Relaxed structures: P21/c SrNb2O6(010) on Fd-3m Si(100)

1 cell of SrNb2O6(010) on 6 of Si(100), with [100] along [011]; the film is strained by +4.7% and −0.1% in the plane and −2.1% along its normal. The learned potential PET-MAD placed the film on the substrate, for up to three pairs of terminations. DFT then relaxed up to 6 Å on each side of the interface, with the rest of the substrate held and the rest of the film rigid, and the same atoms of each slab alone.

The interface (12 H, 28 Nb, 84 O, 102 Si and 14 Sr atoms), relaxed in r2SCAN+rVV10:
240
Lattice="7.6806 0 0 0 11.5209 0 0 0 56" pbc="T T F"
H 1.923 1.66 6.548
H 5.763 1.66 6.548
H 1.923 5.5 6.548
H 5.763 5.5 6.548
H 1.923 9.34 6.548
H 5.763 9.34 6.548
H 1.915 3.691 7.698
H 5.755 3.691 7.698
H 1.915 7.531 7.698
H 5.755 7.531 7.698
H 1.915 11.371 7.698
H 5.755 11.371 7.698
Si 1.92 2.223 7.921
Si 5.76 2.223 7.921
Si 1.92 6.063 7.921
Si 5.76 6.063 7.921
Si 1.92 9.904 7.921
Si 5.76 9.904 7.921
Si 3.839 1.896 9.213
Si 7.679 1.896 9.213
Si 3.839 5.736 9.213
Si 7.679 5.736 9.213
Si 3.839 9.576 9.213
Si 7.679 9.576 9.213
Si 0 3.818 10.569
Si 3.841 3.818 10.569
Si 0 7.658 10.569
Si 3.841 7.658 10.569
Si 0 11.498 10.569
Si 3.841 11.498 10.569
Si 1.92 0.002 11.925
Si 5.76 0.002 11.925
Si 1.92 3.842 11.925
Si 5.76 3.842 11.925
Si 1.92 7.683 11.925
Si 5.76 7.683 11.925
Si 1.92 1.92 13.28
Si 5.76 1.92 13.28
Si 1.92 5.76 13.28
Si 5.76 5.76 13.28
Si 1.92 9.601 13.28
Si 5.76 9.601 13.28
Si 0 1.92 14.637
Si 3.84 1.92 14.637
Si 0 5.76 14.637
Si 3.84 5.76 14.637
Si 0 9.601 14.637
Si 3.84 9.601 14.637
Si 0 0 15.995
Si 3.84 0 15.995
Si 0 3.84 15.995
Si 3.84 3.84 15.995
Si 0 7.681 15.995
Si 3.84 7.681 15.995
Si 1.92 0 17.353
Si 5.76 0 17.353
Si 1.92 3.84 17.353
Si 5.76 3.84 17.353
Si 1.92 7.681 17.353
Si 5.76 7.681 17.353
Si 1.92 1.92 18.711
Si 5.76 1.92 18.711
Si 1.92 5.76 18.711
Si 5.76 5.76 18.711
Si 1.92 9.601 18.711
Si 5.76 9.601 18.711
Si 0 1.92 20.068
Si 3.84 1.92 20.068
Si 0 5.76 20.068
Si 3.84 5.76 20.068
Si 0 9.601 20.068
Si 3.84 9.601 20.068
Si 0 0 21.426
Si 3.84 0 21.426
Si 0 3.84 21.426
Si 3.84 3.84 21.426
Si 0 7.681 21.426
Si 3.84 7.681 21.426
Si 1.92 0 22.784
Si 5.76 0 22.784
Si 1.92 3.84 22.784
Si 5.76 3.84 22.784
Si 1.92 7.681 22.784
Si 5.76 7.681 22.784
Si 1.92 1.92 24.142
Si 5.76 1.92 24.142
Si 1.92 5.76 24.142
Si 5.76 5.76 24.142
Si 1.92 9.601 24.142
Si 5.76 9.601 24.142
Si 0 5.738 25.429
Si 0 9.669 25.44
Si 7.68 1.87 25.488
Si 3.841 5.73 25.547
Si 3.842 1.902 25.582
Si 3.841 9.667 25.556
Si 0 7.716 26.645
Si 7.679 3.82 26.75
Si 3.842 7.709 26.839
Si 7.679 11.493 26.921
Si 3.841 3.813 26.977
Si 3.84 0.017 27.084
Si 1.849 7.725 28.062
Si 5.834 7.725 28.065
Si 1.815 3.768 28.22
Si 5.864 3.769 28.224
Si 1.831 0.044 28.44
Si 5.849 0.042 28.443
Si 1.205 5.812 29.205
Si 6.482 5.813 29.208
Si 1.222 9.474 29.499
Si 6.465 9.473 29.503
Si 1.239 2.007 29.735
Si 6.441 2.011 29.74
O 1.749 5.945 30.773
O 5.939 5.962 30.775
O 1.603 9.086 31.1
O 6.093 9.085 31.105
O 3.843 3.986 31.216
Sr 3.852 0.968 31.926
Nb 1.94 4.143 31.906
Nb 5.633 4.146 31.861
O 3.844 7.431 31.926
O 0.017 4.075 32.051
Nb 1.947 7.482 32.237
Nb 5.775 7.478 32.248
Sr 0.012 11.194 32.321
O 0.007 7.229 32.586
O 2.299 2.603 32.938
O 5.392 2.618 32.965
O 2.171 5.548 33.198
O 5.52 5.551 33.191
O 2.206 11.341 33.486
O 5.496 11.344 33.477
O 2.203 8.336 33.93
O 5.486 8.339 33.93
O 0.014 1.498 34.097
O 0.008 10.009 34.548
Sr 7.674 5.347 34.565
Nb 1.89 1.755 34.704
Nb 5.843 1.758 34.694
Nb 1.961 10.051 34.916
Nb 5.71 10.056 34.914
O 3.846 1.699 35.019
Sr 3.845 6.357 34.967
O 1.536 3.403 35.522
O 3.845 10.065 35.455
O 6.173 3.391 35.557
O 1.677 0.304 35.988
O 6.008 0.3 35.988
O 1.662 6.167 36.277
O 6.013 6.161 36.272
O 3.833 4.419 36.706
O 6.142 9.104 36.732
O 1.571 9.12 36.76
Sr 3.841 0.624 37.325
Nb 1.892 4.207 37.381
Nb 5.603 4.214 37.353
O 3.842 7.453 37.366
O 0 4.242 37.628
Nb 1.952 7.489 37.617
Nb 5.922 7.474 37.644
Sr 0.002 11.067 37.673
O 2.273 2.571 38.235
O 5.383 2.586 38.262
O 0.009 7.271 38.293
O 2.182 5.524 38.723
O 5.51 5.534 38.723
O 2.18 11.286 39.011
O 5.512 11.296 39.012
O 0.009 1.514 39.438
O 2.276 8.33 39.496
O 5.377 8.351 39.466
Nb 1.949 1.728 40.115
Nb 5.921 1.713 40.089
Sr 0.002 5.309 40.061
O 0.001 9.996 40.102
O 3.842 1.691 40.365
Sr 3.841 6.385 40.407
Nb 1.893 9.965 40.352
Nb 5.602 9.975 40.381
O 6.141 3.342 41.002
O 1.568 3.361 40.974
O 3.832 10.185 41.026
O 1.659 0.408 41.456
O 6.015 0.398 41.461
O 1.662 6.167 41.749
O 6.013 6.161 41.744
O 3.833 4.419 42.178
O 1.571 9.12 42.232
O 6.142 9.104 42.204
Sr 3.841 0.624 42.797
Nb 5.603 4.214 42.825
O 3.842 7.453 42.838
Nb 1.892 4.207 42.853
O 0 4.242 43.1
Nb 1.952 7.489 43.089
Nb 5.922 7.474 43.116
Sr 0.002 11.067 43.145
O 2.273 2.571 43.707
O 5.383 2.586 43.734
O 0.009 7.271 43.765
O 2.182 5.524 44.195
O 5.51 5.534 44.195
O 2.135 11.314 44.518
O 5.551 11.325 44.518
O 0.003 1.552 44.926
O 5.368 8.378 44.929
O 2.296 8.362 44.952
Sr -0.001 5.198 45.535
Nb 1.905 1.71 45.578
Nb 5.878 1.698 45.564
O 3.834 1.668 45.813
Sr 3.846 6.352 45.834
O 0.003 10.036 45.758
Nb 1.977 9.948 45.881
Nb 5.629 9.953 45.892
O 6.02 3.345 46.449
O 1.662 3.358 46.441
O 3.833 10.302 46.447
O 1.665 0.485 47.022
O 6.007 0.476 47.024
O 1.632 6.394 47.002
O 6.067 6.4 46.998
O 3.843 4.492 47.715
O 1.751 9.255 47.763
O 5.934 9.251 47.753
Sr 3.842 0.955 48.194
O 7.68 4.289 48.259
Sr 7.678 10.78 48.334
Nb 5.722 4.145 48.36
Nb 1.961 4.152 48.357
Nb 5.849 7.347 48.505
Nb 1.865 7.35 48.502
O 3.845 7.579 48.477
O 2.254 2.628 49.205
O 5.431 2.622 49.212
O 0.002 7.737 49.164
O 2.035 5.723 49.529
O 5.651 5.723 49.527

The strained slab of P21/c SrNb2O6(010) alone (28 Nb, 84 O and 14 Sr atoms), relaxed in r2SCAN+rVV10:
126
Lattice="7.6806 0 0 0 11.5209 0 0 0 32" pbc="T T F"
O 1.824 5.984 6.698
O 5.89 5.983 6.699
O 1.611 9.072 7.048
O 6.102 9.074 7.039
O 3.855 3.97 7.057
O 0.014 4.099 7.701
Nb 1.996 4.353 7.705
Nb 5.696 4.354 7.704
Sr 3.861 0.895 7.889
Nb 1.898 7.544 7.891
Nb 5.819 7.548 7.886
O 3.857 7.39 7.991
Sr 0.014 10.768 8.049
O 2.121 2.457 8.484
O 5.589 2.462 8.494
O 0.014 7.209 8.536
O 2.205 5.307 9.21
O 5.496 5.304 9.213
O 2.187 11.227 9.218
O 5.534 11.235 9.219
O 0.023 1.405 9.774
O 2.203 8.337 9.805
O 5.509 8.35 9.795
Nb 5.906 1.745 10.342
Nb 1.879 1.753 10.35
Sr 0.011 5.363 10.403
O 0.022 10.012 10.412
O 3.856 1.666 10.484
Sr 3.856 6.471 10.697
Nb 1.957 9.987 10.664
Nb 5.665 9.993 10.679
O 1.563 3.337 11.283
O 6.162 3.322 11.308
O 3.854 10.138 11.31
O 1.72 0.376 11.711
O 5.989 0.367 11.715
O 1.675 6.173 12.043
O 6.027 6.167 12.038
O 3.846 4.425 12.473
O 1.584 9.127 12.526
O 6.156 9.11 12.498
Sr 3.855 0.63 13.091
Nb 1.906 4.213 13.147
Nb 5.617 4.22 13.119
O 3.855 7.459 13.132
O 0.014 4.248 13.395
Nb 1.966 7.495 13.384
Nb 5.935 7.48 13.41
Sr 0.015 11.073 13.44
O 2.286 2.577 14.002
O 5.396 2.592 14.029
O 0.022 7.277 14.059
O 2.195 5.53 14.49
O 5.524 5.54 14.49
O 2.194 11.292 14.778
O 5.526 11.302 14.778
O 0.023 1.52 15.204
O 5.39 8.357 15.233
O 2.289 8.336 15.262
Sr 0.015 5.315 15.828
Nb 1.962 1.734 15.882
Nb 5.935 1.719 15.855
O 0.014 10.002 15.868
O 3.855 1.697 16.131
Nb 1.906 9.971 16.118
Nb 5.616 9.98 16.148
Sr 3.855 6.391 16.173
O 1.582 3.367 16.74
O 6.155 3.348 16.769
O 3.846 10.191 16.793
O 1.672 0.414 17.222
O 6.029 0.404 17.227
O 1.675 6.173 17.515
O 6.027 6.167 17.51
O 3.846 4.425 17.945
O 1.584 9.127 17.998
O 6.156 9.11 17.971
Sr 3.855 0.63 18.563
Nb 1.906 4.213 18.619
Nb 5.617 4.22 18.591
O 3.855 7.459 18.604
O 0.014 4.248 18.867
Nb 1.966 7.495 18.856
Nb 5.935 7.48 18.882
Sr 0.015 11.073 18.912
O 2.286 2.577 19.474
O 5.396 2.592 19.501
O 0.022 7.277 19.532
O 2.195 5.53 19.962
O 5.524 5.54 19.962
O 2.148 11.32 20.284
O 5.565 11.331 20.284
O 0.017 1.558 20.692
O 2.31 8.368 20.718
O 5.382 8.384 20.695
Nb 1.919 1.716 21.345
Nb 5.892 1.704 21.331
Sr 0.013 5.204 21.301
O 0.016 10.041 21.524
O 3.847 1.674 21.579
Sr 3.86 6.358 21.6
Nb 1.99 9.954 21.647
Nb 5.643 9.959 21.659
O 1.676 3.364 22.207
O 6.033 3.351 22.215
O 3.846 10.308 22.213
O 1.679 0.491 22.789
O 6.021 0.482 22.79
O 1.645 6.4 22.768
O 6.081 6.406 22.764
O 3.856 4.498 23.481
O 1.764 9.261 23.529
O 5.947 9.257 23.519
Sr 3.856 0.961 23.96
O 0.013 4.295 24.026
Nb 1.975 4.158 24.123
Nb 5.735 4.151 24.126
Sr 0.011 10.787 24.101
O 3.858 7.585 24.243
Nb 1.879 7.356 24.268
Nb 5.863 7.353 24.272
O 0.016 7.743 24.93
O 2.268 2.634 24.972
O 5.445 2.628 24.978
O 2.048 5.729 25.296
O 5.664 5.729 25.293
